Relaxed crystal structures

Ti2O3 (R-3c), relaxed in PBE:
{"group": "R-3c", "cell": {"a": 5.103, "c": 13.993}, "sites": [["Ti", "12c", 0, 0, 0.3452], ["O", "18e", 0.3123, 0, 0.25]]}

Ti3CO2 (C2/m), relaxed in PBE:
{"group": "C2/m", "cell": {"a": 5.277, "b": 9.15, "c": 5.301, "beta": 109.27}, "sites": [["C", "4g", 0, 0.1666, 0], ["O", "2b", 0, 0.5, 0], ["O", "2c", 0, 0, 0.5], ["O", "4h", 0, 0.6651, 0.5], ["Ti", "4i", 0.229, 0, 0.2262], ["Ti", "8j", 0.2497, 0.3261, 0.2296]]}

BeTi2O4 (F-43m), relaxed in PBE:
{"group": "F-43m", "cell": {"a": 8.071}, "sites": [["Be", "4a", 0, 0, 0], ["Be", "4c", 0.25, 0.25, 0.25], ["Ti", "16e", 0.6208, 0.6208, 0.6208], ["O", "16e", 0.3688, 0.3688, 0.3688], ["O", "16e", 0.8769, 0.8769, 0.8769]]}

Ti4B2O3 (P-3m1), relaxed in PBE:
{"group": "P-3m1", "cell": {"a": 3.026, "c": 10.76}, "sites": [["B", "2d", "1/3", "2/3", -0.0007], ["Ti", "2c", 0, 0, 0.1437], ["O", "2d", "1/3", "2/3", 0.2766], ["Ti", "2d", "1/3", "2/3", 0.6047], ["O", "1b", 0, 0, 0.5]]}

Be2Ti2O5 (C2/m), relaxed in PBE:
{"group": "C2/m", "cell": {"a": 9.683, "b": 2.883, "c": 6.912, "beta": 121.83}, "sites": [["Ti", "4i", 0.5862, 0, 0.8901], ["Be", "4i", 0.1903, 0, 0.5628], ["O", "2a", 0, 0, 0], ["O", "4i", 0.1922, 0, 0.7968], ["O", "4i", 0.3734, 0, 0.5803]]}

Be2Al2O5 (C2/m), relaxed in PBE:
{"group": "C2/m", "cell": {"a": 9.247, "b": 2.789, "c": 6.657, "beta": 121.9}, "sites": [["Al", "4i", 0.5855, 0, 0.8816], ["Be", "4i", 0.189, 0, 0.5685], ["O", "2a", 0, 0, 0], ["O", "4i", 0.1894, 0, 0.8109], ["O", "4i", 0.3805, 0, 0.5866]]}

Be4Ti3O8 (C2/m), relaxed in PBE:
{"group": "C2/m", "cell": {"a": 10.051, "b": 2.851, "c": 9.594, "beta": 100.43}, "sites": [["Ti", "2a", 0, 0, 0], ["Ti", "4i", 0.2431, 0, 0.8688], ["Be", "4i", 0.9269, 0, 0.6593], ["Be", "4i", 0.5879, 0, 0.5927], ["O", "4i", 0.6156, 0, 0.9305], ["O", "4i", 0.8681, 0, 0.8054], ["O", "4i", 0.1118, 0, 0.6766], ["O", "4i", 0.4073, 0, 0.5744]]}
